Relaxed structures from a DFT study of one Ir atom on free-standing monolayer 1H-WSe2 with one Se vacancy in the upper face

They can include metastable forms and reference structures, such as a clean host or a free molecule. Learned potentials proposed many of the starting structures, and made any amorphous part.

A slab (IrSe53W27, net moment 3 μB), relaxed in r2SCAN+rVV10:
81
Lattice="14.8463 8.5715 0 -14.8463 8.5715 0 0 0 17" pbc="T T F"
Se -0.001 0.011 6.824
Se -1.654 2.885 6.843
Se 1.652 2.885 6.843
Se -11.519 8.59 6.796
Se 11.517 8.59 6.796
Se -1.648 14.297 6.834
Se 1.646 14.296 6.834
Se -4.953 2.885 6.854
Se 4.951 2.885 6.854
Se -9.895 5.734 6.853
Se -6.595 5.74 6.856
Se -3.299 5.741 6.864
Se -0.001 5.737 6.877
Se 3.296 5.741 6.864
Se 6.593 5.74 6.856
Se 9.893 5.734 6.854
Se -8.237 8.596 6.852
Se -4.943 8.595 6.866
Se -1.648 8.591 6.873
Se 1.646 8.591 6.873
Se 4.941 8.595 6.866
Se 8.235 8.596 6.853
Se -3.297 11.446 6.862
Se -0.001 11.449 6.87
Se 3.295 11.446 6.862
Se -6.595 11.451 6.856
Se 6.593 11.451 6.856
W -6.604 3.834 8.521
W -3.304 3.833 8.523
W -0.001 3.822 8.531
W 3.302 3.833 8.523
W 6.602 3.834 8.521
W -11.551 6.704 8.504
W -8.245 6.692 8.519
W -4.949 6.688 8.53
W -1.654 6.685 8.539
W 1.652 6.685 8.539
W 4.947 6.688 8.529
W 8.243 6.692 8.519
W 11.549 6.704 8.504
W -13.138 9.528 8.482
W -9.897 9.542 8.51
W -6.597 9.549 8.525
W -3.298 9.548 8.535
W -0.001 9.545 8.539
W 3.296 9.548 8.535
W 6.595 9.549 8.525
W 9.895 9.542 8.51
W 13.136 9.528 8.482
W -4.947 12.402 8.523
W -1.656 12.411 8.525
W 1.654 12.411 8.524
W 4.945 12.402 8.523
W -0.001 15.256 8.496
Ir -0.001 0.102 10.091
Se -1.652 2.844 10.185
Se 1.65 2.843 10.185
Se -4.957 2.875 10.181
Se 4.954 2.875 10.181
Se -9.905 5.745 10.177
Se -6.604 5.737 10.19
Se -3.305 5.728 10.199
Se -0.001 5.725 10.201
Se 3.303 5.728 10.199
Se 6.602 5.737 10.19
Se 9.903 5.745 10.177
Se -11.552 8.585 10.187
Se -8.251 8.595 10.185
Se -4.952 8.595 10.195
Se -1.651 8.593 10.204
Se 1.649 8.593 10.204
Se 4.95 8.594 10.195
Se 8.249 8.596 10.185
Se 11.55 8.585 10.187
Se -6.597 11.455 10.19
Se -3.298 11.46 10.196
Se -0.001 11.463 10.192
Se 3.296 11.46 10.196
Se 6.595 11.455 10.19
Se -1.644 14.347 10.178
Se 1.642 14.347 10.178

A slab (IrSe53W27, net moment 1 μB), relaxed in r2SCAN+rVV10:
81
Lattice="14.8463 8.5715 0 -14.8463 8.5715 0 0 0 17" pbc="T T F"
Ir 13.071 7.555 5.883
Se 14.818 8.557 7.524
Se -1.649 2.831 7.727
Se 1.672 2.838 7.727
Se -11.554 8.605 7.727
Se 11.616 8.573 7.725
Se -1.617 14.348 7.723
Se 1.626 14.302 7.726
Se -4.943 2.863 7.773
Se 4.964 2.868 7.773
Se -9.889 5.724 7.761
Se -6.589 5.723 7.784
Se -3.291 5.71 7.78
Se 0.01 5.719 7.761
Se 3.311 5.716 7.778
Se 6.611 5.726 7.789
Se 9.912 5.724 7.766
Se -8.242 8.584 7.778
Se -4.939 8.578 7.792
Se -1.642 8.577 7.785
Se 1.66 8.578 7.784
Se 4.957 8.58 7.791
Se 8.263 8.583 7.781
Se -6.584 11.437 7.789
Se -3.284 11.438 7.782
Se 0.005 11.433 7.773
Se 3.298 11.441 7.78
Se 6.605 11.435 7.785
W -1.509 0.889 9.34
W 1.544 0.894 9.329
W 0.013 15.394 9.339
W -6.587 3.817 9.447
W -3.279 3.786 9.429
W 0.01 3.775 9.389
W 3.3 3.795 9.429
W 6.606 3.816 9.449
W -11.573 6.696 9.389
W -8.251 6.679 9.439
W -1.637 6.66 9.44
W 1.657 6.661 9.44
W 8.274 6.679 9.446
W 11.582 6.689 9.415
W -9.912 9.535 9.428
W 0.01 9.533 9.447
W 9.924 9.538 9.439
W -4.927 12.4 9.446
W -1.627 12.401 9.439
W 1.637 12.414 9.429
W 4.948 12.399 9.44
W -4.936 6.667 9.452
W 4.954 6.67 9.452
W -6.595 9.53 9.453
W -3.287 9.536 9.453
W 3.304 9.538 9.451
W 6.613 9.531 9.453
Se 1.606 2.757 11.043
Se -11.657 8.587 11.043
Se 1.601 14.395 11.05
Se -1.581 2.763 11.051
Se -4.926 2.856 11.108
Se 4.942 2.855 11.105
Se -9.931 5.748 11.084
Se -6.599 5.724 11.11
Se -3.276 5.69 11.104
Se 0.011 5.671 11.085
Se 3.295 5.694 11.106
Se 6.615 5.724 11.112
Se 9.94 5.741 11.103
Se -8.269 8.581 11.106
Se -4.939 8.576 11.117
Se -1.636 8.568 11.11
Se 1.656 8.57 11.11
Se 4.956 8.58 11.117
Se 8.285 8.584 11.113
Se 11.672 8.588 11.055
Se -6.583 11.442 11.112
Se 6.6 11.445 11.11
Se -3.272 11.457 11.113
Se 0.008 11.452 11.108
Se 3.288 11.464 11.104
Se -1.574 14.39 11.055

A slab (IrSe53W27, net moment 1 μB), relaxed in r2SCAN+rVV10:
81
Lattice="14.8463 8.5715 0 -14.8463 8.5715 0 0 0 17" pbc="T T F"
Ir -0.001 2.047 5.882
Se -0.001 0.039 7.527
Se -1.616 2.806 7.722
Se 1.614 2.806 7.722
Se -11.572 8.593 7.728
Se 11.57 8.593 7.728
Se -1.621 14.285 7.729
Se 1.618 14.285 7.729
Se -4.951 2.859 7.774
Se 4.949 2.859 7.774
Se -6.6 5.715 7.787
Se -3.302 5.706 7.782
Se -0.001 5.707 7.766
Se 3.299 5.706 7.782
Se 6.598 5.715 7.787
Se -8.258 8.576 7.781
Se -4.951 8.57 7.793
Se -1.652 8.565 7.79
Se 1.65 8.565 7.79
Se 4.949 8.57 7.793
Se 8.256 8.576 7.781
Se -6.598 11.425 7.785
Se -3.294 11.427 7.78
Se -0.001 11.419 7.775
Se 3.292 11.427 7.78
Se 6.596 11.426 7.785
Se -4.948 14.284 7.763
Se 4.945 14.284 7.763
W -13.323 9.444 9.34
W 13.322 9.444 9.34
W -0.001 15.368 9.331
W -3.296 3.789 9.439
W -0.001 3.777 9.413
W 3.294 3.789 9.439
W -1.647 6.648 9.446
W 1.645 6.648 9.446
W -8.263 6.669 9.442
W 8.261 6.669 9.441
W -9.931 9.528 9.43
W 9.929 9.528 9.43
W -8.25 12.378 9.448
W -4.94 12.387 9.441
W -1.636 12.398 9.431
W 1.633 12.398 9.431
W 4.938 12.387 9.441
W 8.248 12.378 9.448
W -3.264 15.256 9.391
W 3.262 15.256 9.391
W -4.947 6.66 9.454
W 4.945 6.66 9.454
W -6.608 9.522 9.453
W -3.298 9.527 9.454
W -0.001 9.523 9.45
W 3.296 9.528 9.454
W 6.606 9.522 9.453
Se -1.585 14.383 11.045
Se 1.582 14.383 11.045
Se 1.598 2.75 11.054
Se -4.935 2.848 11.108
Se -1.6 2.75 11.054
Se 4.933 2.848 11.109
Se -6.611 5.714 11.111
Se -3.291 5.685 11.113
Se -0.001 5.673 11.102
Se 3.288 5.685 11.113
Se 6.608 5.714 11.111
Se -11.666 8.569 11.051
Se -8.283 8.573 11.106
Se -4.952 8.57 11.118
Se -1.649 8.56 11.113
Se 1.647 8.56 11.113
Se 4.95 8.57 11.118
Se 8.281 8.573 11.106
Se 11.664 8.569 11.051
Se -6.593 11.434 11.112
Se -0.001 11.445 11.107
Se 6.591 11.434 11.112
Se -3.283 11.452 11.108
Se 3.281 11.452 11.108
Se -4.906 14.308 11.086
Se 4.903 14.308 11.086

A slab (IrSe53W27, net moment 3 μB), relaxed in r2SCAN+rVV10:
81
Lattice="14.8463 8.5715 0 -14.8463 8.5715 0 0 0 17" pbc="T T F"
Se 0.009 0.005 6.823
Se -1.662 2.885 6.795
Se 1.661 2.861 6.834
Se -11.539 8.58 6.834
Se 11.54 8.572 6.843
Se -1.653 14.28 6.843
Se 1.667 14.262 6.795
Se 4.95 2.858 6.87
Se -9.894 5.712 6.854
Se -6.601 5.718 6.856
Se -3.307 5.724 6.853
Se 0 5.72 6.854
Se 3.305 5.714 6.862
Se 6.602 5.713 6.873
Se 9.897 5.714 6.877
Se -8.246 8.577 6.862
Se -4.953 8.577 6.866
Se -1.655 8.574 6.857
Se 1.651 8.567 6.856
Se 4.951 8.565 6.866
Se 8.245 8.568 6.864
Se -6.598 11.432 6.873
Se -3.304 11.428 6.864
Se -0.003 11.423 6.854
Se 3.302 11.417 6.853
Se 6.597 11.424 6.856
Se 9.891 11.429 6.854
W -1.665 1.014 8.481
W 1.652 0.954 8.495
W -6.603 3.813 8.521
W -3.297 3.813 8.51
W -0.012 3.8 8.503
W 3.29 3.81 8.525
W 6.599 3.81 8.539
W -8.249 6.67 8.523
W -4.953 6.668 8.525
W -1.654 6.669 8.519
W 1.652 6.665 8.524
W 4.948 6.664 8.536
W 8.249 6.672 8.54
W 11.556 6.672 8.53
W -9.902 9.516 8.525
W -6.601 9.525 8.536
W -3.299 9.525 8.53
W 0.001 9.519 8.521
W 3.298 9.52 8.526
W 6.599 9.524 8.53
W 9.895 9.527 8.522
W -4.944 12.38 8.54
W -1.649 12.378 8.523
W 1.654 12.382 8.51
W 4.948 12.377 8.519
W 0.045 15.195 8.481
W 3.285 15.234 8.503
Ir 14.774 8.531 10.091
Se 1.618 2.831 10.177
Se -4.949 2.865 10.181
Se -1.641 2.859 10.187
Se 4.938 2.851 10.192
Se -6.603 5.715 10.19
Se -3.3 5.711 10.185
Se -0.004 5.705 10.177
Se 3.292 5.708 10.197
Se 6.598 5.715 10.205
Se 9.908 5.721 10.201
Se -11.585 8.558 10.178
Se -8.257 8.569 10.196
Se -4.949 8.57 10.196
Se -1.648 8.568 10.19
Se 1.647 8.568 10.191
Se 4.947 8.573 10.196
Se 8.253 8.581 10.199
Se 11.577 8.592 10.184
Se -6.598 11.428 10.205
Se -3.289 11.429 10.2
Se 0.007 11.425 10.181
Se 3.296 11.43 10.185
Se 6.596 11.433 10.19
Se -1.618 14.302 10.185
Se 1.655 14.294 10.187
Se 4.938 14.287 10.177

A slab (IrSe53W27, net moment 3 μB), relaxed in r2SCAN+rVV10:
81
Lattice="14.8463 8.5715 0 -14.8463 8.5715 0 0 0 17" pbc="T T F"
Se -0.002 0.047 6.81
Se -4.95 2.865 6.842
Se 4.948 2.865 6.843
Se -1.665 2.955 6.759
Se 1.663 2.953 6.761
Se -3.315 5.738 6.842
Se 3.313 5.737 6.843
Se -0.001 5.753 6.842
Se -11.493 8.56 6.777
Se 11.489 8.56 6.775
Se -3.386 11.333 6.808
Se 3.386 11.332 6.808
Se -5.004 14.243 6.834
Se -1.82 14.184 6.758
Se 1.819 14.182 6.758
Se 5.002 14.242 6.834
Se -6.593 5.7 6.855
Se 6.591 5.699 6.856
Se -4.971 8.541 6.869
Se 4.969 8.54 6.869
Se -8.241 8.559 6.854
Se -1.66 8.565 6.861
Se 1.658 8.564 6.861
Se 8.239 8.559 6.854
Se -6.624 11.402 6.863
Se -0.001 11.398 6.899
Se 6.622 11.402 6.862
Ir 0 14.168 8.347
W -1.716 1.03 8.393
W 1.712 1.028 8.395
W -3.3 3.834 8.492
W -0.001 3.825 8.464
W 3.298 3.833 8.493
W -8.241 6.648 8.52
W -4.957 6.646 8.532
W 4.955 6.645 8.533
W 8.239 6.648 8.52
W -11.47 6.682 8.468
W -1.665 6.667 8.519
W 1.663 6.666 8.519
W 11.468 6.683 8.468
W -9.905 9.523 8.498
W -6.613 9.503 8.533
W -3.326 9.494 8.537
W -0.001 9.483 8.531
W 3.324 9.493 8.537
W 6.611 9.503 8.533
W 9.903 9.524 8.497
W -4.964 12.341 8.523
W -1.841 12.273 8.506
W 1.84 12.272 8.506
W 4.963 12.34 8.523
W -8.261 12.371 8.523
W 8.259 12.372 8.523
W -0.004 16.483 9.151
Se -1.621 2.83 10.132
Se 1.617 2.829 10.133
Se -11.595 8.576 10.141
Se 11.592 8.577 10.141
Se -0.001 11.412 10.139
Se -4.925 2.852 10.172
Se 4.923 2.851 10.173
Se -6.603 5.696 10.198
Se -3.297 5.7 10.193
Se -0.001 5.697 10.162
Se 3.295 5.699 10.193
Se 6.602 5.696 10.198
Se -4.973 8.538 10.203
Se 4.971 8.537 10.203
Se -8.276 8.56 10.185
Se -1.655 8.551 10.2
Se 1.653 8.55 10.2
Se 8.274 8.56 10.185
Se -6.624 11.412 10.194
Se -3.37 11.362 10.242
Se 3.37 11.361 10.242
Se 6.622 11.412 10.194
Se -4.959 14.271 10.177
Se -1.73 14.281 10.16
Se 1.729 14.279 10.16
Se 4.957 14.27 10.177

A slab (IrSe53W27, net moment 3 μB), relaxed in r2SCAN+rVV10:
81
Lattice="14.8463 8.5715 0 -14.8463 8.5715 0 0 0 17" pbc="T T F"
Se -2.235 14.172 6.61
Se 2.232 14.172 6.611
Se -0.001 11.431 6.823
Se -0.001 17.06 6.802
Se -1.665 2.849 6.94
Se 1.662 2.849 6.94
Se -3.433 11.337 6.905
Se 3.431 11.337 6.905
Se -4.955 2.867 7.025
Se 4.952 2.867 7.025
Se -9.737 5.704 7.007
Se -6.559 5.707 7.047
Se -3.3 5.705 7.012
Se -0.001 5.702 6.982
Se 3.298 5.705 7.012
Se 6.557 5.707 7.047
Se 9.735 5.704 7.007
Se -4.973 8.541 7.033
Se 4.971 8.541 7.033
Se -11.476 8.605 6.952
Se -8.223 8.573 7.037
Se -1.67 8.554 6.956
Se 1.667 8.554 6.957
Se 8.22 8.573 7.037
Se 11.473 8.604 6.952
Se -6.649 11.41 7.032
Se 6.647 11.41 7.032
Ir -0.002 14.299 7.318
W -1.8 12.43 8.437
W 1.798 12.43 8.438
W -13.217 9.445 8.542
W 13.215 9.445 8.542
W -0.001 3.759 8.614
W -11.452 6.693 8.605
W 11.45 6.693 8.605
W -3.299 9.523 8.647
W -0.001 9.543 8.566
W 3.297 9.523 8.647
W -6.579 3.808 8.714
W -3.279 3.791 8.665
W 3.277 3.791 8.665
W 6.577 3.808 8.714
W -8.193 6.675 8.715
W -4.921 6.651 8.709
W -1.642 6.666 8.65
W 1.64 6.666 8.65
W 4.919 6.651 8.709
W 8.191 6.675 8.715
W -9.888 9.535 8.683
W -6.6 9.52 8.711
W 6.598 9.52 8.711
W 9.886 9.535 8.683
W -4.975 12.359 8.659
W 4.972 12.359 8.659
W 0 15.833 9.017
Se -0.001 11.572 10.068
Se -1.595 2.73 10.272
Se 1.593 2.73 10.271
Se -9.884 5.711 10.325
Se -3.246 5.693 10.347
Se -0.001 5.671 10.295
Se 3.244 5.693 10.347
Se 9.881 5.711 10.325
Se -11.608 8.57 10.286
Se -1.607 8.61 10.284
Se 1.605 8.609 10.284
Se 11.606 8.57 10.286
Se -3.253 11.464 10.274
Se 3.251 11.464 10.275
Se -1.687 14.356 10.258
Se 1.686 14.355 10.259
Se -4.913 2.856 10.36
Se 4.911 2.856 10.36
Se -6.564 5.71 10.39
Se 6.562 5.71 10.39
Se -8.256 8.582 10.38
Se -4.914 8.578 10.355
Se 4.912 8.578 10.355
Se 8.254 8.582 10.38
Se -6.595 11.432 10.367
Se 6.593 11.432 10.367

A slab (IrSe53W27, net moment 3 μB), relaxed in r2SCAN+rVV10:
81
Lattice="14.8463 8.5715 0 -14.8463 8.5715 0 0 0 17" pbc="T T F"
Ir -1.757 1.013 6.2
Se -14.688 8.48 7.04
Se -1.634 3.096 7.229
Se 11.347 8.437 7.23
Se 1.682 2.866 7.346
Se -1.642 14.252 7.346
Se -4.972 2.869 7.392
Se 4.955 2.867 7.444
Se -9.908 5.719 7.431
Se -3.328 5.752 7.433
Se 0.02 5.777 7.412
Se -11.549 8.609 7.393
Se 8.201 8.576 7.433
Se -0.006 11.417 7.444
Se -4.994 14.236 7.412
Se 1.615 14.267 7.393
Se -6.614 5.729 7.455
Se 3.3 5.729 7.453
Se 6.578 5.715 7.459
Se -8.259 8.579 7.457
Se -4.966 8.582 7.472
Se -1.661 8.587 7.459
Se 1.649 8.592 7.467
Se 4.93 8.58 7.472
Se -6.617 11.418 7.467
Se -3.313 11.419 7.453
Se 3.286 11.433 7.457
Se 6.577 11.434 7.455
W -1.491 0.861 8.861
W 1.496 0.936 8.946
W -0.065 15.379 8.946
W -3.309 3.793 9.044
W 0.032 3.806 9.004
W -11.594 6.693 9.049
W 9.906 9.54 9.044
W -3.281 15.211 9.004
W -6.6 3.809 9.098
W 3.283 3.796 9.087
W 6.585 3.813 9.128
W -8.276 6.674 9.116
W -4.96 6.67 9.125
W -1.653 6.663 9.098
W 1.647 6.676 9.117
W 4.939 6.67 9.132
W 8.248 6.671 9.098
W -9.927 9.537 9.102
W -6.62 9.523 9.139
W -3.308 9.53 9.132
W -0.01 9.533 9.128
W 3.288 9.542 9.139
W 6.589 9.53 9.125
W -4.959 12.378 9.117
W -1.647 12.401 9.087
W 1.623 12.399 9.102
W 4.928 12.401 9.116
Se -1.579 2.702 10.587
Se 11.717 8.587 10.587
Se -4.918 2.839 10.734
Se 1.572 2.76 10.685
Se -0.01 5.663 10.74
Se 9.936 5.747 10.74
Se -11.708 8.596 10.682
Se -1.606 14.4 10.685
Se 1.547 14.412 10.682
Se 4.914 2.854 10.779
Se -6.617 5.708 10.777
Se -3.288 5.668 10.754
Se 3.278 5.689 10.78
Se 6.606 5.726 10.785
Se -9.964 5.752 10.758
Se -8.298 8.573 10.788
Se -4.959 8.57 10.8
Se -1.657 8.557 10.785
Se 1.637 8.574 10.796
Se 4.945 8.58 10.8
Se 8.293 8.584 10.754
Se -6.608 11.437 10.796
Se 6.594 11.447 10.777
Se -3.289 11.458 10.78
Se -0.016 11.459 10.778
Se 3.272 11.47 10.788

A slab (IrSe53W27, net moment 3 μB), relaxed in r2SCAN+rVV10:
81
Lattice="14.8463 8.5715 0 -14.8463 8.5715 0 0 0 17" pbc="T T F"
Se -2.219 14.131 6.576
Se 2.218 14.131 6.576
Se -0.001 0.078 6.866
Se -3.461 11.31 6.924
Se 3.459 11.31 6.924
Se -0.001 11.384 6.854
Se -1.672 2.895 6.975
Se 1.67 2.895 6.976
Se -9.749 5.698 7.029
Se -0.001 5.728 7.027
Se 9.747 5.698 7.029
Se -1.679 8.55 6.997
Se 1.677 8.55 6.997
Se -11.532 8.631 6.992
Se 11.53 8.631 6.992
Se -4.944 2.871 7.066
Se 4.942 2.871 7.066
Se -6.567 5.706 7.08
Se -3.31 5.715 7.056
Se 3.308 5.715 7.056
Se 6.565 5.706 7.08
Se -4.991 8.535 7.07
Se 4.989 8.535 7.07
Se -8.249 8.576 7.068
Se 8.247 8.576 7.067
Se -6.663 11.406 7.062
Se 6.661 11.406 7.062
Ir -0.001 14.108 7.346
W -1.829 12.367 8.467
W 1.827 12.367 8.467
W -1.569 0.977 8.587
W 1.566 0.977 8.587
W -11.501 6.672 8.593
W 11.499 6.673 8.593
W -0.001 9.526 8.608
W -6.576 3.809 8.749
W -3.281 3.809 8.716
W -0.001 3.789 8.658
W 3.278 3.809 8.716
W 6.574 3.809 8.749
W -8.21 6.675 8.74
W -4.938 6.652 8.749
W -1.652 6.675 8.696
W 1.649 6.675 8.696
W 4.936 6.652 8.749
W 8.207 6.675 8.739
W -9.915 9.536 8.715
W -6.621 9.518 8.743
W -3.317 9.517 8.685
W 3.314 9.517 8.684
W 6.619 9.518 8.743
W 9.912 9.536 8.715
W -4.979 12.35 8.682
W 4.977 12.35 8.682
W -0.001 15.726 8.898
Se -0.001 11.548 10.098
Se -1.671 14.333 10.236
Se 1.669 14.333 10.236
Se -1.588 2.786 10.336
Se 1.586 2.786 10.336
Se -0.001 5.696 10.343
Se -11.661 8.56 10.285
Se -1.618 8.613 10.327
Se 1.616 8.613 10.327
Se 11.659 8.56 10.285
Se -3.277 11.45 10.32
Se 3.275 11.45 10.32
Se -4.929 14.293 10.329
Se 4.927 14.293 10.329
Se -4.913 2.851 10.4
Se 4.911 2.851 10.4
Se -6.586 5.712 10.424
Se -3.261 5.71 10.394
Se 3.259 5.71 10.394
Se 6.584 5.712 10.424
Se -8.282 8.578 10.409
Se -4.937 8.579 10.392
Se 4.935 8.579 10.392
Se 8.28 8.578 10.409
Se -6.6 11.433 10.398
Se 6.598 11.432 10.398

A slab (IrSe53W27, net moment 3 μB), relaxed in r2SCAN+rVV10:
81
Lattice="14.8463 8.5715 0 -14.8463 8.5715 0 0 0 17" pbc="T T F"
Se 0.018 0.257 6.608
Se 1.653 3.1 6.747
Se -1.694 3.004 6.832
Se -1.903 14.095 6.773
Se 1.906 14.149 6.8
Se -9.654 5.583 6.861
Se 9.702 5.611 6.892
Se -0.022 5.84 6.913
Se -11.592 8.495 6.949
Se 1.667 8.601 6.948
Se -3.418 11.362 6.944
Se 0.005 11.423 6.912
Se 3.412 11.365 6.936
Se -6.527 5.683 6.999
Se -3.313 5.746 6.978
Se 6.539 5.671 6.988
Se 3.308 5.766 6.951
Se -8.275 8.526 6.992
Se 4.986 8.546 6.971
Se 8.264 8.522 6.978
Se 11.541 8.54 6.979
Se -4.99 8.551 6.995
Se -1.686 8.607 6.962
Se -9.939 11.384 6.963
Se -6.682 11.362 6.996
Se 6.691 11.353 6.987
Se 9.923 11.403 6.98
Ir -1.082 15.857 8.254
W 1.509 1.322 8.406
W 1.258 15.907 8.404
W -1.496 1.218 8.512
W -0.021 3.911 8.535
W -1.714 12.307 8.539
W -3.271 3.824 8.632
W 3.256 3.837 8.59
W -1.658 6.712 8.624
W 1.644 6.705 8.608
W 4.93 6.664 8.649
W -9.958 9.477 8.621
W -3.347 9.519 8.649
W -0.001 9.547 8.602
W 3.341 9.505 8.626
W 9.899 9.508 8.644
W 1.724 12.304 8.557
W 5.057 12.333 8.633
W -5.04 12.351 8.638
W 3.634 14.965 8.575
W -3.562 15.072 8.572
W -6.539 3.776 8.662
W -8.193 6.606 8.658
W 8.197 6.612 8.651
W -4.931 6.667 8.672
W -6.647 9.473 8.67
W 6.636 9.463 8.656
W -8.322 12.336 8.653
Se -11.837 8.503 10.097
Se -1.674 14.334 10.062
Se 11.667 8.573 10.167
Se -0.001 11.474 10.22
Se 1.734 14.236 10.198
Se -4.891 2.823 10.318
Se 4.848 2.803 10.289
Se -1.571 2.905 10.297
Se 1.557 2.924 10.267
Se -6.543 5.681 10.338
Se -3.266 5.721 10.313
Se 3.263 5.717 10.287
Se 6.539 5.673 10.322
Se -0.005 5.764 10.265
Se -8.328 8.532 10.317
Se 8.284 8.524 10.325
Se -4.969 8.567 10.341
Se -1.647 8.609 10.291
Se 1.646 8.598 10.278
Se 4.957 8.554 10.322
Se -6.669 11.384 10.321
Se -3.329 11.441 10.286
Se 3.343 11.405 10.276
Se 6.665 11.362 10.32
Se 9.785 5.649 10.358
Se 5.099 14.179 10.392

A slab (IrSe53W27, net moment 3 μB), relaxed in r2SCAN+rVV10:
81
Lattice="14.8463 8.5715 0 -14.8463 8.5715 0 0 0 17" pbc="T T F"
Se -2 14.049 6.488
Se 1.663 2.957 6.771
Se 9.754 5.663 6.821
Se -14.75 8.564 6.837
Se 11.573 8.56 6.837
Se -1.63 2.819 6.874
Se -6.607 5.685 6.943
Se -3.3 5.674 6.924
Se -0.011 5.721 6.896
Se 6.548 5.707 6.889
Se 3.294 5.756 6.882
Se -11.457 8.525 6.893
Se -8.257 8.546 6.948
Se -4.98 8.508 6.918
Se -1.661 8.547 6.892
Se 1.646 8.591 6.912
Se 4.94 8.598 6.92
Se 8.233 8.577 6.886
Se -3.391 11.312 6.851
Se -9.901 11.407 6.906
Se -6.655 11.369 6.882
Se 0.036 11.435 6.884
Se 6.587 11.438 6.95
Se 9.908 11.412 6.917
Se 3.293 11.459 6.957
Se 1.632 14.318 7.02
Se 4.925 14.288 6.975
Ir -0.454 15.071 8.12
W -1.73 12.381 8.423
W -3.352 15.137 8.396
W -1.539 0.89 8.506
W 1.801 1.065 8.451
W 0.015 3.784 8.528
W 3.297 3.845 8.533
W 8.206 6.661 8.537
W 9.921 9.48 8.537
W -5.009 12.343 8.511
W -3.259 3.753 8.572
W -8.241 6.648 8.622
W -4.946 6.624 8.6
W -1.653 6.654 8.572
W 1.643 6.674 8.562
W 4.929 6.679 8.569
W -9.908 9.52 8.603
W -6.606 9.499 8.592
W -3.322 9.466 8.562
W -0.03 9.531 8.556
W 3.291 9.536 8.594
W 6.606 9.516 8.587
W -8.261 12.371 8.561
W 1.643 12.407 8.624
W 4.944 12.389 8.636
W 8.264 12.356 8.604
W -11.505 6.692 8.705
W 0.642 16.41 9.711
Se 11.649 8.47 10.124
Se -4.963 14.266 10.149
Se -1.693 14.268 10.065
Se -1.564 2.734 10.211
Se 1.655 2.864 10.195
Se 4.931 2.889 10.229
Se -3.271 5.658 10.246
Se 0.001 5.684 10.214
Se 3.285 5.724 10.23
Se 6.584 5.712 10.223
Se 8.282 8.545 10.225
Se -1.657 8.562 10.237
Se 1.618 8.579 10.233
Se 4.947 8.57 10.249
Se -6.61 11.424 10.231
Se -3.323 11.422 10.157
Se 9.943 11.362 10.233
Se -0.075 11.474 10.184
Se -9.846 5.708 10.323
Se -6.578 5.68 10.279
Se -4.95 8.54 10.255
Se -8.251 8.571 10.274
Se 3.282 11.42 10.282
Se 6.615 11.404 10.272
Se -11.601 8.626 10.355
Se 1.817 14.252 10.512
